Relaxed point defects in Co2VAl (Fm-3m)

Each is one defect in a periodic cell, named by the atoms that it adds and removes. Nearby atoms may have rearranged, and its site needn't be the most stable one. Unless it was free, the lattice is the bulk crystal's, which may come from another functional.

One Co vacancy (Al16Co31V16, net moment 29 μB), relaxed in r2SCAN:
63
Lattice="-5.7197 5.7197 -5.7197 5.7197 5.7197 -5.7197 5.7197 -5.7197 -5.7197" pbc="T T T"
Co 4.293 4.293 -15.725
Al 2.861 2.861 -14.297
V 5.717 2.863 -14.296
V 2.863 5.717 -14.296
Co 4.285 4.285 -12.865
V 0.037 0.037 -11.403
Al 2.826 0.034 -11.406
Al 0.034 2.826 -11.406
V 2.823 2.823 -11.403
Al 5.718 2.861 -11.44
Al 2.861 5.718 -11.44
V 5.717 5.717 -11.442
Co 4.307 1.43 -10.01
Co 7.15 1.43 -10.01
Co 9.992 1.43 -10.01
Co 1.43 4.307 -10.01
Co 4.287 4.287 -10.006
Co 1.43 7.15 -10.01
Co 1.43 9.992 -10.01
Al 2.861 -2.858 -8.579
V 5.717 -2.857 -8.577
Al 0.034 0.034 -8.613
V 2.823 0.037 -8.616
Al 5.718 -0.001 -8.579
V 0.037 2.823 -8.616
Al 2.826 2.826 -8.613
Al -2.858 2.861 -8.579
V 5.717 2.863 -8.577
V -2.857 5.717 -8.577
Al -0.001 5.718 -8.579
V 2.863 5.717 -8.577
Al 5.719 5.719 -8.578
Co 1.426 -1.427 -7.153
Co 4.285 -1.425 -7.154
Co -1.427 1.426 -7.153
Co 4.287 1.434 -7.153
Co -1.425 4.285 -7.154
Co 1.434 4.287 -7.153
Co 4.293 -4.286 -7.147
Co 7.146 -1.433 -7.147
Co 1.43 1.43 -7.132
Co 7.15 1.43 -7.15
Co -4.286 4.293 -7.147
Co 4.294 4.294 -7.145
Co -1.433 7.146 -7.147
Co 1.43 7.15 -7.15
V 2.863 -2.857 -5.723
Al 2.861 -0.001 -5.722
V 5.717 -0.003 -5.723
V -2.857 2.863 -5.723
Al -0.001 2.861 -5.722
V 2.863 2.863 -5.723
Al 5.719 2.862 -5.72
V -0.003 5.717 -5.723
Al 2.862 5.719 -5.72
Co 1.43 -1.43 -4.29
Co 4.293 -1.433 -4.294
Co -1.43 1.43 -4.29
Co 1.43 1.43 -4.29
Co 4.29 1.43 -4.29
Co -1.433 4.293 -4.294
Co 1.43 4.29 -4.29
Co 1.43 1.43 -1.447

One V vacancy (Al16Co32V15, net moment 29.2 μB), relaxed in r2SCAN:
63
Lattice="-5.7197 5.7197 -5.7197 5.7197 5.7197 -5.7197 5.7197 -5.7197 -5.7197" pbc="T T T"
V 5.716 2.87 -14.296
Co 4.284 1.425 -12.86
Co 7.157 1.424 -12.855
Co 4.295 4.302 -12.875
Al 2.824 0.001 -11.437
V 5.722 0 -11.438
Al 8.672 0.049 -11.389
V 2.849 2.862 -11.435
Al 5.716 2.864 -11.439
Al 2.854 5.718 -11.435
Co 1.43 -1.43 -9.994
Co 4.284 -1.422 -10.013
Co 7.157 -1.418 -10.014
Co 4.29 1.427 -10.011
Co 7.134 1.424 -10.013
Co 1.487 1.471 -9.966
Co 1.417 4.282 -10.014
Co 4.294 4.298 -10.003
Co 1.421 7.154 -10.013
Al -0.049 0.049 -8.671
V 5.716 -2.858 -8.568
Al 8.565 -2.869 -8.565
Al 2.846 -2.846 -8.587
V 2.849 0.003 -8.576
Al 5.716 -0.001 -8.573
V 8.602 0.024 -8.601
V -0.025 2.837 -8.601
Al 2.868 2.873 -8.565
V 5.724 2.869 -8.569
Al 0.001 5.723 -8.573
V 2.857 5.722 -8.568
Co 1.419 -1.42 -7.151
Co 1.417 1.424 -7.156
Co 7.149 -4.276 -7.149
Co 4.295 -1.438 -7.136
Co 7.139 -1.433 -7.138
Co -1.425 1.424 -7.133
Co 4.294 1.435 -7.14
Co 7.146 1.436 -7.145
Co -1.437 4.293 -7.145
Co 1.432 4.299 -7.138
Co 4.275 4.289 -7.149
Co 5.66 -5.661 -5.659
Al 5.67 -2.953 -5.67
V 2.882 -2.883 -5.694
V -0.001 0 -5.721
Al 2.854 0.003 -5.72
V 5.719 -0.003 -5.718
V -2.87 2.869 -5.724
Al 0.001 2.864 -5.715
V 2.857 2.87 -5.715
Al 5.718 2.895 -5.717
Co 1.426 -1.427 -4.282
Co 4.295 -1.415 -4.294
Co -1.428 1.427 -4.289
Co 1.421 1.425 -4.283
Co 4.292 1.429 -4.291
Co 4.248 4.232 -4.247
Al 2.906 -2.907 -2.905
Al -0.002 0.001 -2.823
V 2.85 -0.005 -2.849
Co 1.466 -1.467 -1.465
Co -1.472 1.471 -1.486

One Al vacancy (Al15Co32V16, net moment 28.9 μB), relaxed in r2SCAN:
63
Lattice="-5.7197 5.7197 -5.7197 5.7197 5.7197 -5.7197 5.7197 -5.7197 -5.7197" pbc="T T T"
Co 4.293 4.293 -15.727
Co 7.147 1.432 -12.866
Co 4.293 4.293 -12.871
Co 7.147 4.288 -12.866
Co 1.432 7.147 -12.866
Co 4.288 7.147 -12.866
Al 2.86 0.008 -11.431
Al 0.008 2.86 -11.431
V 2.86 2.86 -11.402
Al 5.712 2.86 -11.431
Al 2.86 5.712 -11.431
Co 7.147 -1.427 -10.008
Co 7.151 1.427 -10.013
Co 10.008 1.427 -10.013
Co 1.465 1.465 -9.974
Co 4.254 1.465 -9.974
Co 1.465 4.254 -9.974
Co 4.254 4.254 -9.974
Co -1.427 7.147 -10.008
Co 1.427 7.151 -10.013
Co 1.427 10.008 -10.013
Al 0.008 0.008 -8.58
V 2.86 0.038 -8.58
Al 5.712 0.008 -8.58
V 8.58 0 -8.58
V 0.038 2.86 -8.58
V 5.682 2.86 -8.58
Al 0.008 5.712 -8.58
V 2.86 5.682 -8.58
Al 5.712 5.712 -8.58
V 0 8.58 -8.58
Co 7.147 -1.427 -7.151
Co 1.465 1.465 -7.185
Co 4.254 1.465 -7.185
Co 1.465 4.254 -7.185
Co 4.254 4.254 -7.185
Co -1.427 7.147 -7.151
Co 4.293 -4.288 -7.147
Co 4.293 -1.432 -7.147
Co -4.288 4.293 -7.147
Co -1.432 4.293 -7.147
V 2.86 2.86 -5.757
V 2.86 -2.86 -5.72
V 0 0 -5.72
Al 2.86 0.008 -5.728
V 5.72 0 -5.72
V -2.86 2.86 -5.72
Al 0.008 2.86 -5.728
Al 5.712 2.86 -5.728
V 0 5.72 -5.72
Al 2.86 5.712 -5.728
Co 1.432 -1.427 -4.293
Co 4.288 -1.427 -4.293
Co -1.427 1.432 -4.293
Co 1.427 1.427 -4.288
Co -1.427 4.288 -4.293
Al 2.86 -2.86 -2.86
V 2.86 0 -2.86
Al -2.86 2.86 -2.86
V 0 2.86 -2.86
Al 2.86 2.86 -2.86
Co 1.427 1.427 -1.432
V 0 0 0
